Relaxed surfaces of SnZrO4 (P2/c)

Miller indices refer to the conventional cell with roughly a = 4.8 Å, b = 5.8 Å, c = 5.3 Å, beta = 90.5°. A slab's termination, or an adsorbate's site, needn't be the most stable one. Unless it was free, the lattice is the bulk crystal's, which may come from another functional.

A (10-1) slab (24 O, 6 Sn and 6 Zr atoms), relaxed in r2SCAN:
36
Lattice="5.7331 0 0 0 7.0541 0 0 0 24.8259" pbc="T T F"
O 2.404 4.221 7.44
O 5.682 4.606 7.817
O 2.258 1.096 8.039
Sn 1.096 2.817 8.039
O 5.247 1.601 8.084
Zr 1.736 6.002 8.078
O 3.442 6.132 9.211
Zr 3.952 1.157 9.497
O 0.559 6.251 9.634
Sn 4.807 4.673 9.665
O 3.515 3.14 9.983
O 0.696 3.352 9.973
O 2.29 1.047 11.075
O 5.124 0.997 11.289
Zr 1.921 3.007 11.566
Sn 0.957 6.645 11.586
O 5.063 5.243 11.652
O 2.207 5.091 11.887
O 3.526 3.025 12.939
Sn 4.776 1.471 13.24
O 0.67 2.873 13.174
Zr 3.812 5.11 13.26
O 0.609 0.065 13.537
O 3.443 0.016 13.751
O 2.218 4.976 14.843
O 5.037 4.764 14.853
O 5.174 1.865 15.192
Sn 0.926 3.443 15.161
Zr 1.781 6.959 15.329
O 2.291 1.984 15.615
Zr 3.997 2.114 16.748
O 0.486 6.515 16.742
Sn 4.637 5.299 16.787
O 3.475 7.02 16.787
O 0.052 3.51 17.009
O 3.329 3.895 17.386

A (10-1) slab (40 O, 10 Sn and 10 Zr atoms), relaxed in r2SCAN with the first 24 atoms held:
60
Lattice="5.7331 0 0 0 7.0541 0 0 0 32.0733" pbc="T T F"
O 3.482 2.998 12.936
O 0.604 2.896 13.15
Sn 4.769 1.479 13.319
Zr 3.892 5.006 13.319
O 0.604 0.063 13.488
O 3.482 7.015 13.702
O 2.252 4.894 14.747
O 5.129 4.792 14.961
Sn 0.965 3.375 15.131
Zr 1.841 6.903 15.131
O 5.129 1.959 15.3
O 2.252 1.857 15.514
O 3.482 6.79 16.559
O 0.604 6.688 16.773
Zr 3.892 1.745 16.943
Sn 4.769 5.272 16.943
O 0.604 3.855 17.112
O 3.482 3.753 17.326
O 2.252 1.632 18.371
O 5.129 1.53 18.585
Sn 0.965 0.114 18.754
Zr 1.841 3.641 18.754
O 5.129 5.752 18.924
O 2.252 5.65 19.138
O 2.376 4.227 7.431
O 5.653 4.611 7.807
O 2.227 1.094 8.029
Sn 1.069 2.814 8.025
O 5.21 1.614 8.101
Zr 1.707 6.009 8.065
O 3.401 6.133 9.219
Zr 3.94 1.151 9.534
O 0.504 6.272 9.609
Sn 4.772 4.675 9.655
O 3.488 3.144 9.986
O 0.673 3.367 9.956
O 2.252 1.07 11.06
O 5.087 0.996 11.326
Zr 1.892 3.047 11.541
Sn 0.948 6.641 11.543
O 5.074 5.213 11.653
O 2.234 5.103 11.891
O 3.499 3.544 20.183
O 0.659 3.434 20.421
Sn 4.785 2.006 20.53
Zr 3.841 5.6 20.532
O 0.646 0.597 20.748
O 3.481 0.524 21.014
O 5.06 5.28 22.118
O 2.245 5.503 22.088
Sn 0.961 3.972 22.418
Zr 1.793 0.442 22.539
O 5.229 2.375 22.464
O 2.332 2.514 22.854
O 3.506 0.499 24.044
Zr 4.026 2.639 24.009
Sn 4.664 5.833 24.048
O 0.523 7.034 23.972
O 0.08 4.036 24.266
O 3.357 4.421 24.642
